Relaxed structures from a DFT study of these cases:
- Co vacancy in CoSi2 (Fm-3m)
- interstitial Si in CoSi2 (Fm-3m)
- interstitial Co in CoSi2 (Fm-3m)
- Si on Co's site in CoSi2 (Fm-3m)
- Si vacancy in CoSi2 (Fm-3m)
- Co on Si's site in CoSi2 (Fm-3m)

They can include metastable forms and reference structures, such as a clean host or a free molecule. Learned potentials proposed many of the starting structures, and made any amorphous part.

A periodic cell (Co65Si128), relaxed in r2SCAN:
193
Lattice="0 10.632 10.632 10.632 0 10.632 10.632 10.632 0" pbc="T T T"
Co 7.974 7.974 0.004
Co 2.658 2.658 0.079
Si 1.265 1.265 1.265
Si 4.051 4.051 1.265
Si 6.65 6.65 1.331
Si 9.298 9.298 1.331
Co 2.658 0.079 2.658
Co 0.079 2.658 2.658
Co 2.658 2.658 2.658
Co 5.237 2.658 2.658
Co 2.658 5.237 2.658
Si 6.641 3.983 3.983
Si 3.983 6.641 3.983
Si 6.65 6.65 3.985
Si 9.303 6.645 3.981
Si 6.645 9.303 3.981
Si 9.298 9.298 3.985
Si 11.965 9.307 3.983
Si 9.307 11.965 3.983
Si 4.051 1.265 4.051
Si 1.265 4.051 4.051
Si 4.051 4.051 4.051
Si 11.897 11.897 4.051
Co 2.658 2.658 5.237
Co 5.339 5.339 5.339
Co 10.631 5.316 5.316
Co 7.974 7.974 5.312
Co 5.316 10.631 5.316
Co 10.609 10.609 5.339
Si 6.65 1.331 6.65
Si 3.983 3.983 6.641
Si 6.65 3.985 6.65
Si 9.303 3.981 6.645
Si 1.331 6.65 6.65
Si 3.985 6.65 6.65
Si 9.304 6.643 6.643
Si 11.966 6.645 6.645
Si 3.981 9.303 6.645
Si 6.643 9.304 6.643
Si 11.963 9.298 6.65
Si 14.617 9.298 6.65
Si 6.645 11.966 6.645
Si 9.298 11.963 6.65
Si 11.965 11.965 6.641
Si 14.615 11.965 6.641
Si 9.298 14.617 6.65
Si 11.965 14.615 6.641
Si 6.658 6.658 6.658
Si 9.29 9.29 6.658
Co 7.974 0.004 7.974
Co 7.974 5.312 7.974
Co 0.004 7.974 7.974
Co 5.312 7.974 7.974
Co 10.636 7.974 7.974
Co 15.944 7.974 7.974
Co 7.974 10.636 7.974
Co 13.29 10.641 7.968
Co 10.641 13.29 7.968
Co 15.938 13.29 7.968
Co 7.974 15.944 7.974
Co 13.29 15.938 7.968
Si 9.298 1.331 9.298
Si 6.645 3.981 9.303
Si 9.298 3.985 9.298
Si 11.965 3.983 9.307
Si 3.981 6.645 9.303
Si 6.643 6.643 9.304
Si 11.963 6.65 9.298
Si 14.617 6.65 9.298
Si 9.29 6.658 9.29
Si 1.331 9.298 9.298
Si 3.985 9.298 9.298
Si 6.658 9.29 9.29
Si 9.304 9.304 9.304
Si 11.966 9.303 9.303
Si 14.613 9.303 9.303
Si 17.275 9.304 9.304
Si 3.983 11.965 9.307
Si 6.65 11.963 9.298
Si 9.303 11.966 9.303
Si 11.961 11.961 9.307
Si 14.619 11.961 9.307
Si 17.277 11.966 9.303
Si 6.65 14.617 9.298
Si 9.303 14.613 9.303
Si 11.961 14.619 9.307
Si 14.619 14.619 9.307
Si 9.304 17.275 9.304
Si 11.966 17.277 9.303
Co 5.316 5.316 10.631
Co 10.609 5.339 10.609
Co 7.974 7.974 10.636
Co 13.29 7.968 10.641
Co 5.339 10.609 10.609
Co 10.631 10.631 10.631
Co 15.948 10.631 10.631
Co 7.968 13.29 10.641
Co 13.29 13.29 10.632
Co 18.612 13.29 10.641
Co 10.631 15.948 10.631
Co 13.29 18.612 10.641
Si 11.897 4.051 11.897
Si 4.051 11.897 11.897
Si 9.307 3.983 11.965
Si 6.645 6.645 11.966
Si 9.298 6.65 11.963
Si 11.965 6.641 11.965
Si 14.615 6.641 11.965
Si 3.983 9.307 11.965
Si 6.65 9.298 11.963
Si 9.303 9.303 11.966
Si 11.961 9.307 11.961
Si 14.619 9.307 11.961
Si 17.277 9.303 11.966
Si 6.641 11.965 11.965
Si 9.307 11.961 11.961
Si 11.961 11.961 11.961
Si 14.619 11.961 11.961
Si 17.273 11.961 11.961
Si 19.939 11.965 11.965
Si 6.641 14.615 11.965
Si 9.307 14.619 11.961
Si 11.961 14.619 11.961
Si 14.619 14.619 11.961
Si 17.273 14.619 11.961
Si 9.303 17.277 11.966
Si 11.961 17.273 11.961
Si 14.619 17.273 11.961
Si 11.965 19.939 11.965
Co 10.641 7.968 13.29
Co 15.938 7.968 13.29
Co 7.968 10.641 13.29
Co 13.29 10.632 13.29
Co 18.612 10.641 13.29
Co 10.632 13.29 13.29
Co 15.948 13.29 13.29
Co 7.968 15.938 13.29
Co 13.29 15.948 13.29
Co 18.612 15.938 13.29
Co 10.641 18.612 13.29
Co 15.938 18.612 13.29
Si 9.298 6.65 14.617
Si 11.965 6.641 14.615
Si 6.65 9.298 14.617
Si 9.303 9.303 14.613
Si 11.961 9.307 14.619
Si 14.619 9.307 14.619
Si 6.641 11.965 14.615
Si 9.307 11.961 14.619
Si 11.961 11.961 14.619
Si 14.619 11.961 14.619
Si 17.273 11.961 14.619
Si 9.307 14.619 14.619
Si 11.961 14.619 14.619
Si 14.619 14.619 14.619
Si 17.273 14.619 14.619
Si 19.939 14.615 14.615
Si 11.961 17.273 14.619
Si 14.619 17.273 14.619
Si 17.277 17.277 14.613
Si 14.615 19.939 14.615
Co 7.974 7.974 15.944
Co 13.29 7.968 15.938
Co 10.631 10.631 15.948
Co 7.968 13.29 15.938
Co 13.29 13.29 15.948
Co 18.612 13.29 15.938
Co 15.948 15.948 15.948
Co 13.29 18.612 15.938
Co 21.241 15.971 15.971
Co 15.971 21.241 15.971
Si 9.304 9.304 17.275
Si 11.966 9.303 17.277
Si 9.303 11.966 17.277
Si 11.961 11.961 17.273
Si 14.619 11.961 17.273
Si 11.961 14.619 17.273
Si 14.619 14.619 17.273
Si 17.277 14.613 17.277
Si 14.613 17.277 17.277
Si 17.275 17.275 17.275
Si 19.922 17.29 17.29
Si 17.29 19.922 17.29
Co 13.29 10.641 18.612
Co 10.641 13.29 18.612
Co 15.938 13.29 18.612
Co 13.29 15.938 18.612
Si 11.965 11.965 19.939
Si 14.615 14.615 19.939
Si 17.29 17.29 19.922
Si 19.922 19.922 19.922
Co 15.971 15.971 21.241
Co 21.241 21.241 21.241

A periodic cell (Co64Si129), relaxed in r2SCAN:
193
Lattice="0 10.632 10.632 10.632 0 10.632 10.632 10.632 0" pbc="T T T"
Co 7.974 7.974 0.003
Co 2.658 2.658 0.112
Si 1.23 1.23 1.23
Si 4.086 4.086 1.23
Si 6.653 6.653 1.331
Si 9.295 9.295 1.331
Co 2.658 0.112 2.658
Co 0.112 2.658 2.658
Si 2.658 2.658 2.658
Co 5.204 2.658 2.658
Co 2.658 5.204 2.658
Co 7.965 5.306 2.658
Co 5.306 7.965 2.658
Co 10.642 7.983 2.658
Co 7.983 10.642 2.658
Si 6.647 3.984 3.984
Si 3.984 6.647 3.984
Si 9.304 6.644 3.981
Si 6.653 6.653 3.985
Si 6.644 9.304 3.981
Si 9.295 9.295 3.985
Si 11.964 9.301 3.984
Si 9.301 11.964 3.984
Si 4.086 1.23 4.086
Si 1.23 4.086 4.086
Si 4.086 4.086 4.086
Si 11.862 11.862 4.086
Co 2.658 2.658 5.204
Co 7.965 2.658 5.306
Co 10.631 5.316 5.316
Co 2.658 7.965 5.306
Co 7.974 7.974 5.313
Co 13.29 7.983 5.306
Co 5.316 10.631 5.316
Co 7.983 13.29 5.306
Co 5.352 5.352 5.352
Co 10.596 10.596 5.352
Si 3.984 3.984 6.647
Si 9.304 3.981 6.644
Si 9.305 6.643 6.643
Si 11.967 6.644 6.644
Si 3.981 9.304 6.644
Si 6.643 9.305 6.643
Si 6.644 11.967 6.644
Si 11.964 11.964 6.647
Si 14.616 11.964 6.647
Si 11.964 14.616 6.647
Si 6.653 1.331 6.653
Si 6.653 3.985 6.653
Si 1.331 6.653 6.653
Si 3.985 6.653 6.653
Si 6.664 6.664 6.664
Si 9.284 9.284 6.664
Si 11.963 9.295 6.653
Si 14.617 9.295 6.653
Si 9.295 11.963 6.653
Si 9.295 14.617 6.653
Co 7.974 0.003 7.974
Co 5.306 2.658 7.965
Co 10.642 2.658 7.983
Co 2.658 5.306 7.965
Co 7.974 5.313 7.974
Co 13.29 5.306 7.983
Co 0.003 7.974 7.974
Co 5.313 7.974 7.974
Co 10.635 7.974 7.974
Co 15.945 7.974 7.974
Co 2.658 10.642 7.983
Co 7.974 10.635 7.974
Co 13.29 10.642 7.965
Co 5.306 13.29 7.983
Co 10.642 13.29 7.965
Co 7.974 15.945 7.974
Si 9.295 1.331 9.295
Si 6.644 3.981 9.304
Si 9.295 3.985 9.295
Si 11.964 3.984 9.301
Si 3.981 6.644 9.304
Si 6.643 6.643 9.305
Si 9.284 6.664 9.284
Si 11.963 6.653 9.295
Si 14.617 6.653 9.295
Si 1.331 9.295 9.295
Si 3.985 9.295 9.295
Si 6.664 9.284 9.284
Si 9.305 9.305 9.305
Si 11.967 9.304 9.304
Si 14.613 9.304 9.304
Si 17.275 9.305 9.305
Si 3.984 11.964 9.301
Si 6.653 11.963 9.295
Si 9.304 11.967 9.304
Si 11.961 11.961 9.309
Si 14.619 11.961 9.309
Si 17.276 11.967 9.304
Si 6.653 14.617 9.295
Si 9.304 14.613 9.304
Si 11.961 14.619 9.309
Si 14.619 14.619 9.309
Si 9.305 17.275 9.305
Si 11.967 17.276 9.304
Co 7.983 2.658 10.642
Co 5.316 5.316 10.631
Co 10.596 5.352 10.596
Co 2.658 7.983 10.642
Co 7.974 7.974 10.635
Co 13.29 7.965 10.642
Co 5.352 10.596 10.596
Co 10.631 10.631 10.631
Co 15.948 10.631 10.631
Co 7.965 13.29 10.642
Co 13.29 13.29 10.635
Co 10.631 15.948 10.631
Si 11.862 4.086 11.862
Si 4.086 11.862 11.862
Si 9.301 3.984 11.964
Si 6.644 6.644 11.967
Si 11.964 6.647 11.964
Si 14.616 6.647 11.964
Si 9.295 6.653 11.963
Si 3.984 9.301 11.964
Si 6.653 9.295 11.963
Si 9.304 9.304 11.967
Si 11.961 9.309 11.961
Si 14.619 9.309 11.961
Si 17.276 9.304 11.967
Si 6.647 11.964 11.964
Si 9.309 11.961 11.961
Si 11.96 11.96 11.96
Si 14.62 11.96 11.96
Si 17.271 11.961 11.961
Si 19.933 11.964 11.964
Si 6.647 14.616 11.964
Si 9.309 14.619 11.961
Si 11.96 14.62 11.96
Si 14.62 14.62 11.96
Si 17.271 14.619 11.961
Si 9.304 17.276 11.967
Si 11.961 17.271 11.961
Si 14.619 17.271 11.961
Si 11.964 19.933 11.964
Co 7.983 5.306 13.29
Co 5.306 7.983 13.29
Co 10.642 7.965 13.29
Co 7.965 10.642 13.29
Co 13.29 10.635 13.29
Co 10.635 13.29 13.29
Co 15.945 13.29 13.29
Co 13.29 15.945 13.29
Si 11.964 6.647 14.616
Si 9.295 6.653 14.617
Si 6.653 9.295 14.617
Si 9.304 9.304 14.613
Si 11.961 9.309 14.619
Si 14.619 9.309 14.619
Si 6.647 11.964 14.616
Si 9.309 11.961 14.619
Si 11.96 11.96 14.62
Si 14.62 11.96 14.62
Si 17.271 11.961 14.619
Si 9.309 14.619 14.619
Si 11.96 14.62 14.62
Si 14.62 14.62 14.62
Si 17.271 14.619 14.619
Si 19.933 14.616 14.616
Si 11.961 17.271 14.619
Si 14.619 17.271 14.619
Si 17.276 17.276 14.613
Si 14.616 19.933 14.616
Co 7.974 7.974 15.945
Co 10.631 10.631 15.948
Co 13.29 13.29 15.945
Co 15.948 15.948 15.948
Co 21.228 15.984 15.984
Co 15.984 21.228 15.984
Si 9.305 9.305 17.275
Si 11.967 9.304 17.276
Si 9.304 11.967 17.276
Si 11.961 11.961 17.271
Si 14.619 11.961 17.271
Si 11.961 14.619 17.271
Si 14.619 14.619 17.271
Si 17.276 14.613 17.276
Si 14.613 17.276 17.276
Si 17.275 17.275 17.275
Si 19.916 17.296 17.296
Si 17.296 19.916 17.296
Si 11.964 11.964 19.933
Si 14.616 14.616 19.933
Si 17.296 17.296 19.916
Si 19.916 19.916 19.916
Co 15.984 15.984 21.228
Co 21.228 21.228 21.228

A periodic cell (Co64Si129), relaxed in r2SCAN:
193
Lattice="0 10.632 10.632 10.632 0 10.632 10.632 10.632 0" pbc="T T T"
Si 1.34 1.3 1.326
Si 4.018 3.985 1.331
Si 6.651 6.648 1.332
Si 9.304 9.289 1.331
Co 2.665 5.316 2.657
Co 5.322 7.977 2.661
Co 10.634 7.975 2.659
Co 10.657 13.273 2.675
Si 3.992 1.329 3.987
Si 1.34 3.99 4.016
Si 3.997 3.987 3.992
Si 6.648 3.988 3.982
Si 3.997 6.645 3.992
Si 6.648 6.644 3.982
Si 9.304 6.647 3.973
Si 6.653 9.303 3.987
Si 9.301 9.302 3.986
Si 11.962 9.301 3.985
Si 11.976 11.946 4.002
Si 9.305 11.951 3.997
Co 2.662 2.659 5.318
Co 7.975 2.666 5.319
Co 5.326 5.316 5.321
Co 10.626 5.316 5.314
Co 2.662 7.973 5.318
Co 7.975 7.966 5.319
Co 5.323 10.632 5.316
Co 10.632 10.632 5.316
Si 6.65 1.326 6.642
Si 3.984 3.99 6.642
Si 6.641 3.985 6.644
Si 9.301 3.992 6.611
Si 1.331 6.644 6.65
Si 3.984 6.642 6.642
Si 6.641 6.646 6.644
Si 9.301 6.64 6.611
Si 11.972 6.642 6.616
Si 3.978 9.316 6.632
Si 6.65 9.306 6.642
Si 9.305 9.313 6.635
Si 11.976 9.318 6.63
Si 14.624 9.303 6.645
Si 14.61 11.948 6.632
Si 6.653 11.961 6.645
Si 9.301 11.962 6.646
Si 11.962 11.963 6.647
Si 11.963 14.62 6.65
Si 9.304 14.617 6.659
Co 7.953 5.316 8.043
Co 0.002 7.975 7.973
Co 5.295 7.996 7.952
Co 10.657 7.991 7.957
Co 2.662 10.63 7.975
Co 7.975 10.629 7.982
Co 13.294 10.634 7.975
Co 18.607 10.635 7.982
Co 5.322 13.287 7.971
Co 10.634 13.289 7.973
Co 15.927 13.268 7.952
Co 7.976 15.948 7.975
Co 13.292 15.948 7.978
Si 9.224 3.793 9.109
Si 9.224 6.839 9.109
Si 12.046 3.901 9.217
Si 12.046 6.731 9.217
Si 9.301 1.295 9.308
Si 6.556 3.951 9.267
Si 14.65 6.646 9.301
Si 3.972 6.654 9.294
Si 6.556 6.681 9.267
Si 1.331 9.298 9.304
Si 3.984 9.306 9.306
Si 6.641 9.304 9.301
Si 9.301 9.337 9.308
Si 11.972 9.332 9.306
Si 14.629 9.308 9.303
Si 17.28 9.298 9.304
Si 3.997 11.956 9.303
Si 6.648 11.966 9.304
Si 9.304 11.974 9.301
Si 11.963 11.966 9.304
Si 14.615 11.958 9.306
Si 17.272 11.96 9.301
Si 6.651 14.616 9.3
Si 9.306 14.619 9.303
Si 11.956 14.619 9.303
Si 14.604 14.61 9.294
Si 9.306 17.277 9.303
Si 11.956 17.277 9.303
Co 7.953 2.727 10.632
Co 5.321 5.316 10.632
Co 8.491 5.316 10.632
Si 10.699 5.316 10.632
Co 7.953 7.905 10.632
Co 13.297 7.973 10.632
Co 5.326 10.627 10.632
Co 10.626 10.634 10.632
Co 15.958 10.637 10.632
Co 21.258 10.63 10.632
Co 2.665 13.29 10.632
Co 7.976 13.291 10.632
Co 13.292 13.294 10.632
Co 5.325 15.948 10.632
Co 10.631 15.948 10.632
Co 7.976 18.604 10.632
Co 13.292 18.601 10.632
Si 12.046 3.901 12.047
Si 14.65 6.646 11.962
Si 6.556 6.681 11.997
Si 12.046 6.731 12.047
Si 3.984 9.306 11.958
Si 6.641 9.304 11.962
Si 9.301 9.337 11.956
Si 11.972 9.332 11.958
Si 14.629 9.308 11.961
Si 17.28 9.298 11.96
Si 19.933 11.927 11.956
Si 3.997 11.956 11.961
Si 6.648 11.966 11.96
Si 9.304 11.974 11.963
Si 11.963 11.966 11.96
Si 14.615 11.958 11.958
Si 17.272 11.96 11.962
Si 6.651 14.616 11.964
Si 9.306 14.619 11.961
Si 11.956 14.619 11.961
Si 14.604 14.61 11.97
Si 17.187 14.583 11.997
Si 9.306 17.277 11.961
Si 11.956 17.277 11.961
Si 14.604 17.286 11.97
Si 11.963 19.93 11.96
Si 9.224 3.793 12.155
Si 9.224 6.839 12.155
Co 7.953 5.316 13.221
Co 10.657 7.991 13.307
Co 2.662 10.63 13.289
Co 7.975 10.629 13.282
Co 13.294 10.634 13.289
Co 18.607 10.635 13.282
Co 5.322 13.287 13.293
Co 10.634 13.289 13.291
Co 15.927 13.268 13.312
Co 7.976 15.948 13.288
Co 13.292 15.948 13.285
Co 15.927 18.628 13.312
Si 11.972 6.642 14.648
Si 6.65 9.306 14.622
Si 9.305 9.313 14.629
Si 11.976 9.318 14.634
Si 14.624 9.303 14.619
Si 14.61 11.948 14.632
Si 6.653 11.961 14.619
Si 9.301 11.962 14.618
Si 11.962 11.963 14.617
Si 17.282 11.958 14.622
Si 9.304 14.617 14.605
Si 11.963 14.62 14.614
Si 14.615 14.622 14.622
Si 17.272 14.617 14.62
Si 11.963 17.276 14.614
Si 14.615 17.274 14.622
Si 17.272 17.278 14.62
Si 14.61 19.948 14.632
Si 9.301 6.64 14.653
Si 19.933 14.624 14.653
Co 5.323 10.632 15.948
Co 10.632 10.632 15.948
Co 13.294 13.291 15.946
Co 18.607 13.298 15.945
Co 15.958 15.948 15.943
Co 21.258 15.948 15.95
Co 13.294 18.604 15.946
Co 18.607 18.598 15.945
Si 11.972 14.622 17.248
Si 9.301 9.302 17.278
Si 11.962 9.301 17.279
Si 11.976 11.946 17.262
Si 9.305 11.951 17.267
Si 14.624 11.961 17.277
Si 14.629 14.619 17.272
Si 17.28 14.62 17.282
Si 14.629 17.277 17.272
Si 17.28 17.276 17.282
Si 19.936 17.279 17.29
Si 17.285 19.935 17.277
Co 10.657 13.273 18.589
Co 13.297 15.948 18.606
Co 15.954 18.609 18.603
Si 11.972 11.932 19.938
Si 14.65 14.617 19.933
Si 17.283 17.28 19.932
Si 19.936 19.921 19.933

A periodic cell (Co63Si128), relaxed in r2SCAN:
191
Lattice="0 10.632 10.632 10.632 0 10.632 10.632 10.632 0" pbc="T T T"
Co 2.627 2.627 0
Co 5.316 5.316 0
Co 8.005 8.005 0
Si 1.316 1.316 1.316
Si 3.978 3.978 1.32
Si 6.654 6.654 1.32
Si 9.316 9.316 1.316
Co 2.627 0 2.627
Co 0 2.627 2.627
Co 10.632 8.005 2.627
Co 8.005 10.632 2.627
Co 5.313 2.658 2.658
Co 2.658 5.313 2.658
Co 7.974 5.319 2.658
Co 5.319 7.974 2.658
Si 3.978 1.32 3.978
Si 1.32 3.978 3.978
Si 3.989 3.989 3.989
Si 6.646 3.986 3.986
Si 3.986 6.646 3.986
Si 6.643 6.643 3.989
Si 9.312 6.654 3.978
Si 6.654 9.312 3.978
Si 9.299 9.299 3.999
Si 11.965 9.299 3.999
Si 9.299 11.965 3.999
Si 11.965 11.965 3.999
Co 5.316 0 5.316
Co 2.658 2.658 5.313
Co 7.974 2.658 5.319
Co 0 5.316 5.316
Co 5.316 5.316 5.316
Co 10.632 5.316 5.316
Co 2.658 7.974 5.319
Co 7.974 7.974 5.313
Co 5.316 10.632 5.316
Co 10.632 10.632 5.317
Si 3.986 3.986 6.646
Si 6.643 3.989 6.643
Si 3.989 6.643 6.643
Si 6.646 6.646 6.646
Si 9.302 6.645 6.645
Si 11.962 6.645 6.645
Si 6.645 9.302 6.645
Si 9.301 9.301 6.646
Si 11.963 9.301 6.646
Si 14.619 9.302 6.645
Si 6.645 11.962 6.645
Si 9.301 11.963 6.646
Si 11.963 11.963 6.646
Si 14.619 11.962 6.645
Si 9.302 14.619 6.645
Si 11.962 14.619 6.645
Si 6.654 1.32 6.654
Si 9.312 3.978 6.654
Si 1.32 6.654 6.654
Si 3.978 9.312 6.654
Co 8.005 0 8.005
Co 10.632 2.627 8.005
Co 5.319 2.658 7.974
Co 2.658 5.319 7.974
Co 7.974 5.313 7.974
Co 0 8.005 8.005
Co 5.313 7.974 7.974
Co 10.632 7.974 7.974
Co 2.627 10.632 8.005
Co 7.974 10.632 7.974
Co 13.29 10.632 7.974
Co 10.632 13.29 7.974
Si 9.316 1.316 9.316
Si 6.654 3.978 9.312
Si 9.299 3.999 9.299
Si 11.965 3.999 9.299
Si 6.645 6.645 9.302
Si 9.301 6.646 9.301
Si 11.963 6.646 9.301
Si 14.619 6.645 9.302
Si 3.978 6.654 9.312
Si 1.316 9.316 9.316
Si 3.999 9.299 9.299
Si 6.646 9.301 9.301
Si 9.303 9.303 9.303
Si 11.961 9.303 9.303
Si 14.618 9.301 9.301
Si 17.265 9.299 9.299
Si 3.999 11.965 9.299
Si 6.646 11.963 9.301
Si 9.303 11.961 9.303
Si 11.961 11.961 9.303
Si 14.618 11.963 9.301
Si 17.265 11.965 9.299
Si 6.645 14.619 9.302
Si 9.301 14.618 9.301
Si 11.963 14.618 9.301
Si 14.619 14.619 9.302
Si 9.299 17.265 9.299
Si 11.965 17.265 9.299
Co 8.005 2.627 10.632
Co 5.316 5.316 10.632
Co 10.632 5.317 10.632
Co 2.627 8.005 10.632
Co 7.974 7.974 10.632
Co 13.29 7.974 10.632
Co 5.317 10.632 10.632
Co 10.632 10.632 10.632
Co 15.947 10.632 10.632
Co 7.974 13.29 10.632
Co 13.29 13.29 10.632
Co 10.632 15.947 10.632
Si 19.948 11.948 11.948
Si 11.948 19.948 11.948
Si 9.299 3.999 11.965
Si 11.965 3.999 11.965
Si 6.645 6.645 11.962
Si 9.301 6.646 11.963
Si 11.963 6.646 11.963
Si 14.619 6.645 11.962
Si 3.999 9.299 11.965
Si 6.646 9.301 11.963
Si 9.303 9.303 11.961
Si 11.961 9.303 11.961
Si 14.618 9.301 11.963
Si 17.265 9.299 11.965
Si 3.999 11.965 11.965
Si 6.646 11.963 11.963
Si 9.303 11.961 11.961
Si 11.961 11.961 11.961
Si 14.618 11.963 11.963
Si 17.265 11.965 11.965
Si 6.645 14.619 11.962
Si 9.301 14.618 11.963
Si 11.963 14.618 11.963
Si 14.619 14.619 11.962
Si 17.286 14.61 11.951
Si 9.299 17.265 11.965
Si 11.965 17.265 11.965
Si 14.61 17.286 11.951
Co 10.632 7.974 13.29
Co 7.974 10.632 13.29
Co 13.29 10.632 13.29
Co 10.632 13.29 13.29
Co 15.951 13.29 13.29
Co 18.606 15.945 13.29
Co 13.29 15.951 13.29
Co 15.945 18.606 13.29
Si 9.302 6.645 14.619
Si 11.962 6.645 14.619
Si 6.645 9.302 14.619
Si 9.301 9.301 14.618
Si 11.963 9.301 14.618
Si 14.619 9.302 14.619
Si 6.645 11.962 14.619
Si 9.301 11.963 14.618
Si 11.963 11.963 14.618
Si 14.619 11.962 14.619
Si 17.286 11.951 14.61
Si 9.302 14.619 14.619
Si 11.962 14.619 14.619
Si 14.618 14.618 14.618
Si 17.275 14.621 14.621
Si 19.944 14.61 14.61
Si 11.951 17.286 14.61
Si 14.621 17.275 14.621
Si 17.278 17.278 14.618
Si 14.61 19.944 14.61
Co 10.632 10.632 15.947
Co 18.606 13.29 15.945
Co 15.948 15.948 15.948
Co 13.29 18.606 15.945
Co 13.29 13.29 15.951
Co 18.606 18.606 15.951
Si 9.299 9.299 17.265
Si 11.965 9.299 17.265
Si 9.299 11.965 17.265
Si 11.965 11.965 17.265
Si 14.61 11.951 17.286
Si 11.951 14.61 17.286
Si 14.621 14.621 17.275
Si 17.278 14.618 17.278
Si 14.618 17.278 17.278
Si 17.275 17.275 17.275
Si 19.944 17.286 17.286
Si 17.286 19.944 17.286
Co 15.945 13.29 18.606
Co 13.29 15.945 18.606
Co 18.606 15.951 18.606
Co 15.951 18.606 18.606
Si 11.948 11.948 19.948
Si 14.61 14.61 19.944
Si 17.286 17.286 19.944
Si 19.948 19.948 19.948
